Relaxed point defects in Zr5Sb4 (P63/mcm)

Each is one defect in a periodic cell, named by the atoms that it adds and removes. Nearby atoms may have rearranged, and its site needn't be the most stable one. Unless it was free, the lattice is the bulk crystal's, which may come from another functional.

One interstitial O atom (OSb24Zr30), relaxed in r2SCAN with the lattice free:
55
Lattice="4.4075 7.634 0.0726 4.4189 -7.6406 -0.0363 -0.0731 -0.1265 -18.084" pbc="T T T"
Sb 5.824 4.301 -16.89
Zr 2.353 -0.474 -16.759
Sb 5.268 -0.143 -16.553
Zr 7.479 1.99 -16.562
Sb 1.633 2.762 -16.571
Zr 3.106 5.348 -16.553
Zr 4.401 -2.695 -15.086
O 2.638 -1.677 -15.086
Zr 4.307 2.448 -15.05
Sb 4.344 7.516 -15.014
Sb 2.624 -4.722 -13.619
Zr 6.29 -0.069 -13.538
Zr 1.196 2.039 -13.547
Sb 2.699 4.608 -13.529
Zr 1.453 -2.032 -13.413
Sb 3.461 0.208 -13.21
Sb 4.358 -7.671 -12.055
Zr 4.439 -2.532 -12.045
Zr 4.42 2.658 -11.926
Zr 3.131 -5.501 -10.584
Sb 6.088 -4.68 -10.543
Sb 1.726 -2.948 -10.508
Zr 7.531 -2.171 -10.5
Sb 5.354 0.001 -10.484
Zr 2.433 0.061 -10.412
Zr 4.393 -2.546 -9.034
Sb 8.745 -0.02 -9
Zr 4.366 2.543 -8.98
Zr 5.581 -5.523 -7.559
Sb 2.648 -4.68 -7.564
Sb 7.057 -3.011 -7.53
Sb 3.391 -0.022 -7.499
Zr 6.302 -0.024 -7.488
Zr 5.594 5.472 -7.483
Zr 4.366 -2.59 -6.044
Sb 8.772 -0.045 -6.008
Zr 4.348 2.509 -6.008
Sb 6.076 -4.71 -4.559
Zr 7.514 -2.176 -4.53
Zr 2.405 -0.051 -4.533
Sb 5.317 -0.058 -4.524
Zr 7.518 2.084 -4.528
Sb 6.062 4.603 -4.517
Zr 4.341 -2.635 -3.055
Sb 8.737 -0.034 -3.016
Zr 4.328 2.477 -3.036
Zr 5.585 -5.541 -1.588
Sb 3.356 -0.125 -1.58
Zr 5.511 5.392 -1.604
Sb 7.037 -3.037 -1.546
Zr 6.269 -0.066 -1.505
Sb 7.023 2.892 -1.532
Zr 4.255 2.373 -0.09
Zr 4.352 -2.683 -0.044
Sb 8.762 -0.043 -0.033
